Relaxed crystal structures

Gd2Re2Si2C (C2/m), relaxed in r2SCAN:
{"group": "C2/m", "cell": {"a": 10.949, "b": 4.017, "c": 6.998, "beta": 127.76}, "sites": [["Gd", "4i", 0.4274, 0, 0.6991], ["Re", "4i", 0.2064, 0, 0.0904], ["Si", "4i", 0.1444, 0, 0.6889], ["C", "2a", 0, 0, 0]]}

Gd2ReC2 (Pnma), relaxed in r2SCAN:
{"group": "Pnma", "cell": {"a": 6.6, "b": 5.207, "c": 9.923}, "sites": [["Gd", "4c", 0.816, 0.25, 0.0524], ["Gd", "4c", 0.4701, 0.25, 0.7858], ["Re", "4c", 0.2749, 0.25, 0.1372], ["C", "4c", 0.0415, 0.25, 0.2589], ["C", "4c", 0.1814, 0.25, 0.9555]]}

Gd2Re2Al (Immm), relaxed in r2SCAN:
{"group": "Immm", "cell": {"a": 4.462, "b": 5.235, "c": 9.2}, "sites": [["Gd", "4j", 0.5, 0, 0.3065], ["Re", "4h", 0, 0.2369, 0.5], ["Al", "2a", 0, 0, 0]]}

Gd6ReC3 (C2/m), relaxed in r2SCAN:
{"group": "C2/m", "cell": {"a": 6.335, "b": 11.005, "c": 6.855, "beta": 108.3}, "sites": [["Re", "2a", 0, 0, 0], ["Gd", "4i", 0.7656, 0, 0.2856], ["Gd", "8j", 0.2602, 0.164, 0.2914], ["C", "2d", 0, 0.5, 0.5], ["C", "4h", 0, 0.1644, 0.5]]}

Gd2Re2Ni15 (R-3m), relaxed in r2SCAN:
{"group": "R-3m", "cell": {"a": 8.253, "c": 12.266}, "sites": [["Gd", "6c", 0, 0, 0.3458], ["Re", "6c", 0, 0, 0.0944], ["Ni", "9d", 0.5, 0, 0.5], ["Ni", "18f", 0.2992, 0, 0], ["Ni", "18h", 0.5011, 0.4989, 0.1576]]}

Gd2Re2Be15 (R-3m), relaxed in r2SCAN:
{"group": "R-3m", "cell": {"a": 8.073, "c": 11.471}, "sites": [["Gd", "6c", 0, 0, 0.3498], ["Re", "6c", 0, 0, 0.1031], ["Be", "9d", 0.5, 0, 0.5], ["Be", "18f", 0.2779, 0, 0], ["Be", "18h", 0.505, 0.495, 0.1587]]}
